Relaxed structures from a DFT study of Si on C's site next to interstitial O in SiC (P63mc); 4H polytype

They can include metastable forms, forms that only their symmetry keeps from distorting, and reference structures, such as a clean host or a free molecule. Many lattices were held, and may come from another functional. Learned potentials proposed many of the starting structures, and made any amorphous part.

A supercell with the defect (47 C, 1 O and 49 Si atoms), relaxed in r2SCAN:
97
Lattice="9.2337 5.3311 0 -9.2337 5.3311 0 0 5.3311 10.0772" pbc="T T T"
Si 1.558 2.656 0.002
Si -6.155 5.343 0.004
Si 3.069 5.336 0.007
Si -1.917 2.886 1.705
C 1.613 2.654 1.892
C -6.174 5.348 1.898
C 3.042 5.339 1.897
C 6.111 5.275 1.885
C 0.016 5.393 1.889
C -3.205 5.512 1.875
C -4.64 8.05 1.872
C -1.554 8.034 1.893
C 1.49 8.006 1.877
C 4.435 8.023 1.88
C 0.026 10.642 1.896
Si 1.517 4.429 2.541
Si 4.573 4.438 2.522
Si -4.649 4.469 2.527
Si -6.094 7.121 2.523
Si 2.98 7.109 2.519
Si -3.123 7.219 2.522
Si -0.012 7.151 2.52
Si 1.555 9.735 2.524
Si -1.541 9.803 2.544
Si -1.631 4.82 2.571
Si 5.814 6.982 2.577
Si -8.835 6.901 2.751
O -0.897 2.47 2.888
C 1.546 4.416 4.43
C -1.539 4.502 4.43
C -6.093 7.103 4.42
C -3.062 7.131 4.417
C 0.014 7.114 4.415
C 3.085 7.089 4.41
C 6.137 7.088 4.424
C 1.577 9.73 4.421
C -4.61 9.771 4.418
C -1.514 9.786 4.436
C 4.631 9.768 4.413
C 0.232 12.307 4.63
Si 7.791 7.963 4.889
Si -3.08 5.345 5.045
Si 0.015 5.334 5.039
Si 3.085 5.323 5.04
Si -4.59 8.003 5.047
Si -1.524 8.003 5.041
Si 1.564 7.972 5.039
Si 4.623 7.993 5.047
Si -3.07 10.664 5.049
Si 3.098 10.656 5.043
Si -7.595 7.985 5.127
Si 0.062 10.591 5.123
C 0.024 5.325 6.911
C -4.614 7.999 6.928
C -1.529 7.993 6.939
C 1.562 7.984 6.916
C 4.62 8.002 6.925
C -6.145 10.664 6.927
C -3.072 10.672 6.924
C 3.083 10.665 6.93
C 6.144 10.661 6.915
C -1.517 13.324 6.867
C 0.012 10.638 6.975
C 1.581 13.342 6.986
Si -1.532 6.178 7.503
Si -3.094 8.905 7.53
Si 0.044 8.88 7.539
Si 6.178 8.876 7.526
Si -1.529 11.562 7.543
Si 0.004 14.211 7.543
Si 1.55 6.216 7.554
Si -6.138 8.903 7.584
Si 3.087 8.89 7.558
Si -4.616 11.562 7.55
Si 1.551 11.554 7.575
Si 4.619 11.555 7.561
C -1.53 6.159 9.372
C 1.543 6.222 9.45
C -3.117 8.917 9.413
C 0.066 8.9 9.401
C 6.158 8.888 9.431
C -4.632 11.573 9.44
C -0.003 14.222 9.446
C -6.161 8.905 9.464
C 3.078 8.897 9.45
C -1.54 11.563 9.45
C 1.541 11.559 9.461
C 4.613 11.559 9.459
Si -1.496 7.97 9.732
Si 0.012 5.333 10.069
Si 4.617 8.017 10.062
Si -3.095 10.705 10.065
Si -0.001 10.67 10.072
Si 6.152 10.66 10.063
Si -1.541 13.343 10.074
Si 1.53 13.336 10.069
Si 4.588 13.335 10.074

A supercell with the defect (47 C, 1 O and 49 Si atoms), relaxed in HSE06:
97
Lattice="9.2337 5.3311 0 -9.2337 5.3311 0 0 5.3311 10.0772" pbc="T T T"
Si 1.559 2.656 0.002
Si -6.154 5.343 0.005
Si 3.07 5.336 0.007
Si -1.921 2.887 1.702
C 1.613 2.654 1.893
C -6.175 5.348 1.899
C 3.042 5.339 1.897
C 6.111 5.274 1.886
C 0.016 5.393 1.89
C -3.205 5.514 1.876
C -4.641 8.05 1.872
C -1.554 8.033 1.894
C 1.489 8.006 1.877
C 4.434 8.022 1.881
C 0.025 10.642 1.897
Si 1.517 4.429 2.541
Si 4.572 4.438 2.522
Si -4.648 4.468 2.527
Si -6.095 7.12 2.524
Si 2.978 7.109 2.519
Si -3.124 7.22 2.522
Si -0.013 7.152 2.52
Si 1.555 9.735 2.524
Si -1.541 9.802 2.544
Si -1.631 4.822 2.573
Si 5.811 6.981 2.579
Si -8.838 6.903 2.752
O -0.902 2.471 2.885
C 1.547 4.417 4.43
C -1.539 4.501 4.43
C -6.094 7.103 4.42
C -3.062 7.13 4.418
C 0.014 7.114 4.415
C 3.086 7.089 4.41
C 6.138 7.089 4.425
C 1.576 9.731 4.421
C -4.609 9.771 4.418
C -1.514 9.785 4.437
C 4.631 9.768 4.414
C 0.229 12.309 4.629
Si 7.791 7.963 4.887
Si -3.08 5.345 5.045
Si 0.016 5.334 5.039
Si 3.085 5.323 5.04
Si -4.59 8.003 5.047
Si -1.524 8.003 5.042
Si 1.564 7.972 5.038
Si 4.623 7.993 5.047
Si -3.07 10.664 5.049
Si 3.098 10.656 5.042
Si -7.595 7.986 5.127
Si 0.061 10.591 5.122
C 0.025 5.325 6.911
C -4.614 7.999 6.928
C -1.528 7.993 6.941
C 1.563 7.984 6.915
C 4.62 8.002 6.926
C -6.145 10.664 6.927
C -3.072 10.672 6.925
C 3.083 10.665 6.93
C 6.143 10.661 6.915
C -1.517 13.325 6.865
C 0.013 10.638 6.975
C 1.581 13.342 6.987
Si -1.532 6.178 7.502
Si -3.095 8.906 7.53
Si 0.045 8.881 7.538
Si 6.179 8.876 7.525
Si -1.529 11.563 7.543
Si 0.004 14.211 7.543
Si 1.55 6.216 7.554
Si -6.137 8.903 7.584
Si 3.087 8.89 7.558
Si -4.615 11.562 7.551
Si 1.551 11.554 7.574
Si 4.62 11.555 7.561
C -1.53 6.158 9.371
C 1.543 6.222 9.45
C -3.115 8.917 9.413
C 0.067 8.9 9.401
C 6.158 8.889 9.431
C -4.631 11.572 9.441
C -0.003 14.222 9.446
C -6.16 8.905 9.464
C 3.079 8.897 9.45
C -1.54 11.564 9.45
C 1.541 11.559 9.461
C 4.613 11.559 9.459
Si -1.495 7.97 9.727
Si 4.618 8.016 10.062
Si -9.221 10.663 10.069
Si -3.094 10.704 10.066
Si -0.001 10.67 10.072
Si 6.153 10.66 10.064
Si -1.541 13.343 10.074
Si 1.53 13.336 10.068
Si 4.59 13.334 10.074

A supercell with the defect (47 C, 1 O and 49 Si atoms), relaxed in PBEsol:
97
Lattice="9.2337 5.3311 0 -9.2337 5.3311 0 0 5.3311 10.0772" pbc="T T T"
Si 1.564 2.653 0.001
Si -6.154 5.34 0.005
Si 3.069 5.335 0.007
Si -1.926 2.887 1.696
C 1.626 2.652 1.886
C -6.176 5.344 1.898
C 3.038 5.341 1.897
C 6.11 5.263 1.885
C 0.013 5.386 1.89
C -3.213 5.52 1.875
C -1.553 8.031 1.894
C 1.489 8.008 1.875
C 4.449 8.023 1.881
C -4.642 8.052 1.87
C 0.011 10.65 1.895
Si 1.514 4.425 2.539
Si 4.566 4.438 2.523
Si -4.645 4.467 2.527
Si -6.091 7.116 2.522
Si -0.013 7.147 2.52
Si 2.982 7.111 2.519
Si -3.125 7.227 2.524
Si 1.55 9.739 2.524
Si -1.544 9.797 2.545
Si -1.639 4.83 2.581
Si 5.819 6.964 2.588
Si -8.831 6.907 2.748
O -0.843 2.58 2.885
C 1.544 4.414 4.428
C -1.547 4.508 4.439
C -6.095 7.102 4.417
C -3.064 7.131 4.418
C 0.015 7.112 4.414
C 3.09 7.088 4.408
C 6.15 7.09 4.427
C 1.574 9.731 4.419
C -4.61 9.773 4.418
C -1.516 9.78 4.437
C 4.629 9.767 4.413
C 0.218 12.305 4.628
Si 7.794 7.972 4.893
Si -3.087 5.349 5.049
Si 0.015 5.334 5.038
Si 3.083 5.322 5.04
Si -4.593 8.004 5.047
Si -1.524 7.999 5.043
Si 1.565 7.971 5.036
Si 4.626 7.993 5.046
Si 3.095 10.657 5.042
Si -7.597 7.985 5.124
Si 0.056 10.583 5.123
Si -3.069 10.662 5.051
C 0.025 5.323 6.911
C -4.617 7.997 6.928
C -1.53 7.991 6.944
C 1.564 7.981 6.913
C 4.62 8 6.925
C -6.146 10.662 6.926
C -3.073 10.671 6.926
C 3.081 10.664 6.929
C 6.138 10.66 6.918
C -1.518 13.324 6.864
C 0.009 10.637 6.977
C 1.579 13.34 6.987
Si -1.534 6.174 7.5
Si -3.096 8.904 7.529
Si 0.046 8.877 7.538
Si 6.178 8.874 7.526
Si -1.531 11.563 7.544
Si 0.003 14.21 7.544
Si 1.549 6.214 7.554
Si -6.137 8.902 7.585
Si 3.087 8.889 7.557
Si -4.617 11.561 7.551
Si 1.548 11.552 7.574
Si 4.616 11.554 7.563
C -1.531 6.153 9.37
C 1.543 6.219 9.449
C -3.115 8.915 9.414
C 0.073 8.899 9.402
C 3.081 8.897 9.448
C 6.159 8.886 9.43
C -4.632 11.57 9.44
C -0.003 14.221 9.446
C -6.158 8.902 9.466
C -1.54 11.561 9.451
C 1.539 11.557 9.461
C 4.613 11.557 9.461
Si -1.491 7.968 9.715
Si 0.01 5.332 10.068
Si 4.618 8.015 10.062
Si -3.094 10.701 10.068
Si -0.003 10.667 10.074
Si 6.153 10.657 10.065
Si -1.541 13.341 10.075
Si 1.531 13.335 10.067
Si 4.595 13.332 10.075

A supercell with the defect (47 C, 1 O and 49 Si atoms), relaxed in RPBE:
97
Lattice="9.2337 5.3311 0 -9.2337 5.3311 0 0 5.3311 10.0772" pbc="T T T"
Si 1.565 2.652 0.001
Si -6.154 5.34 0.005
Si 3.069 5.335 0.007
Si -1.928 2.887 1.692
C 1.635 2.651 1.884
C -6.175 5.343 1.898
C 3.039 5.341 1.897
C 6.112 5.263 1.886
C 0.013 5.385 1.891
C -3.215 5.522 1.875
C -1.55 8.031 1.894
C 1.49 8.007 1.876
C 4.451 8.023 1.881
C -4.639 8.052 1.871
C 0.011 10.65 1.895
Si 1.514 4.423 2.538
Si 4.567 4.439 2.523
Si -4.644 4.467 2.528
Si -6.086 7.115 2.522
Si -0.013 7.145 2.52
Si 2.984 7.11 2.519
Si -3.122 7.227 2.525
Si 1.55 9.739 2.524
Si -1.543 9.797 2.546
Si -1.643 4.827 2.579
Si 5.824 6.965 2.588
Si -8.826 6.907 2.746
O -0.82 2.602 2.863
C 1.543 4.413 4.427
C -1.549 4.508 4.441
C -6.097 7.101 4.417
C -3.064 7.132 4.419
C 0.014 7.112 4.415
C 3.09 7.088 4.409
C 6.152 7.09 4.429
C 1.573 9.732 4.42
C -4.611 9.773 4.418
C -1.516 9.78 4.437
C 4.629 9.767 4.414
C 0.211 12.306 4.626
Si 7.79 7.974 4.904
Si -3.088 5.349 5.049
Si 0.014 5.334 5.038
Si 3.082 5.321 5.039
Si -4.594 8.004 5.047
Si -1.524 7.999 5.044
Si 1.564 7.971 5.037
Si 4.626 7.992 5.046
Si 3.095 10.656 5.042
Si -7.601 7.983 5.123
Si 0.055 10.584 5.123
Si -3.069 10.661 5.051
C 0.024 5.323 6.911
C -4.617 7.996 6.927
C -1.53 7.991 6.944
C 1.563 7.981 6.914
C 4.62 8 6.925
C -6.147 10.662 6.926
C -3.073 10.672 6.926
C 3.08 10.664 6.929
C 6.138 10.66 6.919
C -1.519 13.324 6.868
C 0.008 10.636 6.978
C 1.577 13.339 6.986
Si -1.534 6.174 7.501
Si -3.097 8.904 7.528
Si 0.045 8.877 7.54
Si 6.177 8.875 7.528
Si -1.531 11.561 7.546
Si 0.003 14.21 7.546
Si 1.549 6.213 7.554
Si -6.138 8.901 7.584
Si 3.087 8.889 7.557
Si -4.617 11.56 7.551
Si 1.548 11.551 7.575
Si 4.616 11.554 7.564
C -1.532 6.153 9.371
C 1.542 6.219 9.449
C -3.119 8.917 9.41
C 0.072 8.898 9.404
C 3.081 8.897 9.447
C 6.159 8.886 9.431
C -4.632 11.571 9.44
C -0.004 14.221 9.447
C -6.16 8.902 9.465
C -1.541 11.561 9.452
C 1.538 11.557 9.462
C 4.612 11.557 9.461
Si -1.496 7.969 9.715
Si 0.009 5.333 10.068
Si 4.618 8.015 10.062
Si -3.095 10.701 10.069
Si -0.004 10.666 10.075
Si 6.152 10.658 10.065
Si -1.541 13.34 10.075
Si 1.53 13.334 10.068
Si 4.594 13.332 10.074
